Relaxed surfaces of TaTi2MoC4 (P63/mmc)

Miller indices refer to the conventional cell with roughly a = 3.0 Å, c = 20.7 Å. A slab's termination, or an adsorbate's site, needn't be the most stable one. Unless it was free, the lattice is the bulk crystal's, which may come from another functional.

A (10-10) slab (32 C, 8 Mo, 8 Ta and 16 Ti atoms), relaxed in r2SCAN:
64
Lattice="3.0602 0 0 0 20.4549 0 0 0 29.9178" pbc="T T F"
Mo 0 15.341 7.794
C 1.53 14.034 8.437
C 1.53 16.648 8.437
Ti 0 12.854 9.367
Ti 0 17.829 9.367
C 1.53 11.537 10.093
C 1.53 19.146 10.093
Mo 1.53 15.341 10.225
Ta 0 10.316 11.049
Ta 0 20.367 11.049
C 0 14.051 11.063
C 0 16.632 11.063
C 1.53 1.283 11.789
C 1.53 8.945 11.789
Ti 1.53 12.838 11.965
Ti 1.53 17.844 11.965
C 0 11.529 12.731
C 0 19.154 12.731
Ti 0 2.498 12.789
Ti 0 7.73 12.789
Mo 0 15.341 12.841
C 1.53 3.815 13.534
C 1.53 6.412 13.534
Ta 1.53 10.242 13.674
C 1.53 14.065 13.72
C 1.53 16.617 13.72
Ta 1.53 20.441 13.674
Mo 0 5.114 14.377
C 0 1.333 14.484
C 0 8.895 14.484
Ti 0 12.802 14.559
Ti 0 17.88 14.559
Ti 1.53 2.575 15.359
Ti 1.53 7.653 15.359
C 1.53 11.56 15.434
C 1.53 19.122 15.434
Mo 1.53 15.341 15.54
Ta 0 0.014 16.244
C 0 3.838 16.197
C 0 6.39 16.197
Ta 0 10.213 16.244
C 0 14.042 16.384
C 0 16.64 16.384
Mo 1.53 5.114 17.077
Ti 1.53 12.725 17.129
Ti 1.53 17.957 17.129
C 1.53 1.301 17.187
C 1.53 8.926 17.187
Ti 0 2.611 17.953
Ti 0 7.617 17.953
C 0 11.51 18.129
C 0 19.172 18.129
Ta 1.53 0.088 18.869
C 1.53 3.823 18.855
C 1.53 6.404 18.855
Ta 1.53 10.139 18.869
Mo 0 5.114 19.693
C 0 1.309 19.825
C 0 8.918 19.825
Ti 1.53 2.626 20.551
Ti 1.53 7.601 20.551
C 0 3.807 21.481
C 0 6.42 21.481
Mo 1.53 5.114 22.124

A (10-11) slab (32 C, 8 Mo, 8 Ta and 16 Ti atoms), relaxed in r2SCAN with the first 31 atoms held:
64
Lattice="3.0602 0 0 1.5301 20.6259 0 0 0 28.4792" pbc="T T F"
Ti 3.06 6.688 11.719
C 1.53 2.783 12.104
C 3.06 10.542 12.219
Ti 1.53 16.944 12.157
C 1.53 5.317 12.433
C 3.06 0.172 12.657
Mo 3.06 14.306 12.706
Ta 1.53 9.121 12.925
Mo 3.06 3.936 13.144
C 3.06 18.07 13.194
C 1.53 12.925 13.418
C 3.06 7.7 13.632
Ti 1.53 1.298 13.693
C 1.53 15.459 13.747
Ti 3.06 11.554 14.132
Ta 1.53 19.264 14.24
Ti 1.53 6.347 14.348
C 3.06 2.442 14.732
C 1.53 10.201 14.847
Ti 3.06 16.604 14.786
C 3.06 4.976 15.061
Mo 1.53 13.965 15.335
C 3.06 20.458 15.285
Ta 3.06 8.781 15.554
Mo 1.53 3.596 15.773
C 1.53 17.73 15.822
C 3.06 12.585 16.047
Ti 3.06 0.958 16.322
C 1.53 7.36 16.26
C 3.06 15.119 16.375
Ti 1.53 11.214 16.76
Mo 3.06 14.914 7.747
C 3.06 18.921 8.067
C 1.53 13.533 8.21
C 1.53 16.126 8.511
Ti 3.06 12.259 8.999
Ta 1.53 19.936 8.989
Ti 3.06 17.392 9.359
C 1.53 10.849 9.564
C 1.53 0.568 10.036
Mo 1.53 14.653 10.147
Ta 3.06 9.532 10.363
C 1.53 18.492 10.525
C 3.06 13.248 10.814
C 1.53 8.05 10.911
Ti 3.06 1.592 11.148
C 3.06 15.816 11.136
Ti 1.53 11.923 11.568
Ta 3.06 19.602 11.628
Ti 3.06 5.982 16.912
Ta 3.06 19.005 16.913
Ti 1.53 16.222 17.174
C 1.53 2.082 17.356
C 3.06 9.855 17.57
C 1.53 4.659 17.675
C 1.53 20.076 17.976
Ta 1.53 8.371 18.117
Mo 3.06 3.265 18.344
Ti 1.53 0.69 18.882
C 3.06 7.051 18.922
Ti 1.53 5.642 19.489
C 3.06 1.741 19.958
C 3.06 4.349 20.268
Mo 1.53 2.966 20.751
